Relaxed point defects in BaLu2O4 (Pnma)

Each is one defect in a periodic cell, named by the atoms that it adds and removes. Nearby atoms may have rearranged, and its site needn't be the most stable one. Unless it was free, the lattice is the bulk crystal's, which may come from another functional.

One O vacancy (Ba12Lu24O47), relaxed in r2SCAN:
83
Lattice="0 -10.1357 0 -10.2992 0 0 0 0 -11.9302" pbc="T T T"
O -9.132 -7.599 -11.728
O -9.135 -4.223 -11.73
O -9.132 -0.847 -11.727
O -5.859 -7.599 -11.043
O -5.855 -4.224 -11.049
O -5.859 -0.846 -11.044
Lu -4.399 -9.291 -10.608
Lu -0.797 -7.604 -10.636
Lu -4.391 -5.911 -10.621
Lu -0.806 -4.223 -10.646
Lu -4.391 -2.535 -10.622
Lu -0.797 -0.842 -10.636
Ba -7.758 -5.908 -10.151
Ba -7.758 -2.537 -10.15
Ba -7.763 -9.29 -10.144
O -2.986 -7.603 -10.08
O -2.986 -4.222 -10.084
O -2.986 -0.843 -10.08
O -0.175 -9.291 -9.33
O -0.2 -5.909 -9.332
O -0.2 -2.536 -9.333
O -5.355 -9.291 -8.556
O -5.333 -5.903 -8.566
O -5.335 -2.543 -8.568
Ba -2.594 -9.29 -7.754
O -8.131 -7.576 -7.843
Ba -2.607 -5.915 -7.755
O -8.139 -4.223 -7.816
Ba -2.608 -2.531 -7.756
O -8.13 -0.869 -7.841
Lu -9.505 -9.292 -7.257
Lu -5.957 -7.575 -7.291
Lu -9.548 -5.912 -7.29
Lu -5.958 -4.222 -7.25
Lu -9.549 -2.536 -7.29
Lu -5.956 -0.871 -7.293
O -0.72 -4.222 -6.855
O -0.702 -7.607 -6.848
O -0.703 -0.838 -6.847
O -4.009 -7.62 -6.171
O -3.981 -4.222 -6.173
O -4.008 -0.826 -6.171
O -6.326 -5.908 -5.769
O -6.326 -2.537 -5.769
O -9.585 -9.291 -5.066
O -9.585 -5.909 -5.086
O -9.586 -2.537 -5.086
Lu -4.31 -9.291 -4.661
Lu -4.357 -5.916 -4.682
Lu -0.755 -4.222 -4.66
Lu -4.357 -2.53 -4.682
Lu -0.742 -7.596 -4.65
Lu -0.743 -0.849 -4.65
Ba -7.697 -7.59 -4.151
Ba -7.697 -4.223 -4.167
Ba -7.697 -0.855 -4.153
O -2.159 -9.29 -4.128
O -2.167 -5.915 -4.137
O -2.167 -2.531 -4.137
O -4.951 -7.605 -3.367
O -4.961 -4.223 -3.373
O -4.95 -0.841 -3.366
O -10.117 -7.604 -2.593
O -10.11 -4.223 -2.604
O -10.116 -0.842 -2.594
O -7.308 -9.291 -1.828
Ba -2.536 -7.601 -1.789
O -7.304 -5.91 -1.821
Ba -2.539 -4.223 -1.806
O -7.304 -2.536 -1.82
Ba -2.536 -0.845 -1.789
Lu -9.499 -9.291 -1.286
Lu -5.894 -7.602 -1.312
Lu -9.499 -5.912 -1.291
Lu -5.895 -4.223 -1.318
Lu -9.499 -2.534 -1.291
Lu -5.895 -0.844 -1.313
O -4.428 -9.291 -0.877
O -4.424 -5.913 -0.887
O -4.425 -2.534 -0.887
O -1.171 -9.291 -0.2
O -1.174 -5.912 -0.207
O -1.173 -2.533 -0.207

One O vacancy (Ba12Lu24O47, charge +2), loosely relaxed in r2SCAN:
83
Lattice="0 -10.1357 0 -10.2992 0 0 0 0 -11.9302" pbc="T T T"
O -9.129 -7.595 -11.724
O -9.123 -4.223 -11.733
O -9.129 -0.851 -11.724
O -5.85 -4.223 -11.071
O -5.859 -7.596 -11.034
O -5.859 -0.848 -11.034
Lu -4.369 -5.904 -10.651
Lu -4.37 -2.542 -10.651
Lu -4.41 -9.29 -10.615
Lu -0.799 -7.602 -10.634
Lu -0.802 -4.223 -10.637
Lu -0.8 -0.844 -10.634
Ba -7.765 -5.906 -10.166
Ba -7.764 -2.541 -10.167
Ba -7.775 -9.289 -10.13
O -2.995 -7.605 -10.067
O -2.977 -4.223 -10.068
O -2.996 -0.84 -10.065
O -0.192 -9.291 -9.33
O -0.184 -5.918 -9.318
O -0.184 -2.527 -9.318
O -5.329 -5.872 -8.599
O -5.33 -2.573 -8.598
O -5.395 -9.291 -8.513
Ba -2.635 -9.286 -7.78
Ba -2.592 -5.915 -7.75
O -8.135 -4.222 -7.802
Ba -2.59 -2.534 -7.75
O -8.101 -7.644 -7.712
O -8.101 -0.8 -7.712
Lu -5.925 -7.464 -7.412
Lu -5.927 -0.981 -7.412
Lu -9.596 -9.293 -7.284
Lu -9.533 -5.914 -7.281
Lu -9.535 -2.536 -7.28
Lu -5.968 -4.223 -7.237
O -0.703 -4.222 -6.851
O -0.73 -7.603 -6.831
O -0.732 -0.841 -6.832
O -3.996 -4.222 -6.168
O -4.144 -7.721 -6.148
O -4.145 -0.726 -6.148
O -6.331 -5.93 -5.801
O -6.331 -2.516 -5.801
O -9.494 -9.291 -5.08
O -9.572 -5.91 -5.074
O -9.572 -2.537 -5.074
Lu -4.377 -5.918 -4.677
Lu -0.767 -4.223 -4.656
Lu -4.377 -2.528 -4.676
Lu -4.143 -9.29 -4.573
Lu -0.702 -7.578 -4.638
Lu -0.701 -0.868 -4.638
O -2.177 -5.946 -4.18
Ba -7.706 -4.223 -4.17
O -2.178 -2.499 -4.18
O -2.101 -9.291 -4.081
Ba -7.698 -7.573 -4.12
Ba -7.698 -0.874 -4.119
O -4.993 -7.644 -3.399
O -4.971 -4.224 -3.394
O -4.993 -0.801 -3.399
O -10.071 -7.598 -2.605
O -10.131 -4.223 -2.606
O -10.071 -0.847 -2.605
O -7.31 -9.29 -1.857
O -7.318 -5.924 -1.869
O -7.318 -2.522 -1.868
Ba -2.515 -7.591 -1.756
Ba -2.535 -4.222 -1.812
Ba -2.515 -0.855 -1.757
Lu -9.488 -9.291 -1.273
Lu -5.896 -7.61 -1.305
Lu -9.507 -5.904 -1.29
Lu -5.906 -4.223 -1.336
Lu -9.508 -2.541 -1.29
Lu -5.897 -0.836 -1.307
O -4.426 -9.291 -0.877
O -4.434 -5.917 -0.911
O -4.435 -2.529 -0.911
O -1.166 -9.291 -0.2
O -1.178 -5.909 -0.195
O -1.178 -2.537 -0.194
